Relaxed structures: Fd-3m C(110) on F-43m ScNiBi(110)

3 cells of C(110) on 1 of ScNiBi(110), with [1-1-2] along [1-10]; the film is strained by +0.5% and +0.5% in the plane and +0.1% along its normal. The learned potential PET-MAD placed the film on the substrate, for up to three pairs of terminations. DFT then relaxed up to 6 Å on each side of the interface, with the rest of the substrate held and the rest of the film rigid, and the same atoms of each slab alone.

The interface (Bi11C66H6Ni11Sc11), relaxed in r2SCAN+rVV10:
105
Lattice="4.3807 0 0 0 6.1952 0 0 0 51.2" pbc="T T F"
Bi 0.001 3.163 6.897
Sc 4.378 0.108 7.203
Ni 2.191 1.647 7.274
Sc 2.192 3.093 9.22
Ni 0 4.637 9.264
Bi 2.188 6.178 9.301
Sc 0 0.001 11.467
Ni 2.192 1.552 11.472
Bi 0 3.099 11.454
Bi 2.19 0 13.638
Sc 2.19 3.098 13.638
Ni 0 4.646 13.638
Sc 0 0 15.828
Ni 2.19 1.549 15.828
Bi 0 3.098 15.828
Bi 2.19 0 18.018
Sc 2.19 3.098 18.018
Ni 0 4.646 18.018
Sc 0 0 20.209
Ni 2.19 1.549 20.209
Bi 0 3.098 20.209
Bi 2.19 0 22.399
Sc 2.19 3.098 22.399
Ni 0 4.646 22.399
Ni 2.186 1.546 24.598
Bi 4.366 3.09 24.559
Sc 0.014 6.188 24.612
Sc 2.139 3.128 26.7
Ni 0.032 4.664 26.719
Bi 2.26 0.033 26.86
Bi 4.249 3 28.73
Sc 0.336 5.926 29.197
Ni 2.143 1.72 29.438
C 3.393 0.762 30.814
C 1.95 4.85 30.753
C 3.33 5.427 30.826
C 0.506 1.316 30.872
C 0.516 2.809 30.928
C 1.887 3.364 30.9
C 1.225 0.743 32.087
C 2.675 1.281 32.092
C 2.672 2.818 32.086
C 4.097 3.363 32.085
C 4.111 4.901 32.064
C 1.187 5.394 32.063
C 3.404 0.761 33.348
C 0.481 1.274 33.348
C 0.472 2.829 33.347
C 1.932 4.892 33.334
C 3.393 5.412 33.343
C 1.927 3.35 33.35
C 1.203 0.763 34.602
C 2.663 1.279 34.602
C 2.663 2.828 34.602
C 4.123 3.344 34.602
C 4.123 4.893 34.602
C 1.203 5.409 34.602
C 3.393 0.763 35.86
C 0.473 1.279 35.86
C 0.473 2.828 35.86
C 1.933 3.344 35.86
C 1.933 4.893 35.86
C 3.393 5.409 35.86
C 1.203 0.763 37.119
C 2.663 1.279 37.119
C 2.663 2.828 37.119
C 4.123 3.344 37.119
C 4.123 4.893 37.119
C 1.203 5.409 37.119
C 3.393 0.763 38.378
C 0.473 1.279 38.378
C 0.473 2.828 38.378
C 1.933 3.344 38.378
C 1.933 4.893 38.378
C 3.393 5.409 38.378
C 1.203 0.763 39.637
C 2.663 1.279 39.637
C 2.663 2.828 39.637
C 4.123 3.344 39.637
C 4.123 4.893 39.637
C 1.203 5.409 39.637
C 3.393 0.763 40.889
C 0.473 1.279 40.89
C 0.473 2.828 40.889
C 1.934 3.344 40.89
C 1.933 4.893 40.889
C 3.394 5.409 40.89
C 1.207 0.761 42.144
C 2.662 1.281 42.144
C 2.667 2.826 42.144
C 4.122 3.346 42.144
C 4.127 4.891 42.144
C 1.202 5.411 42.144
C 3.411 0.751 43.369
C 0.458 1.291 43.37
C 0.491 2.816 43.369
C 1.918 3.356 43.37
C 1.951 4.881 43.369
C 3.379 5.421 43.37
H 0.95 0.948 44.282
H 2.923 1.097 44.282
H 2.41 3.013 44.282
H 0.002 3.162 44.282
H 3.87 5.078 44.282
H 1.463 5.227 44.282
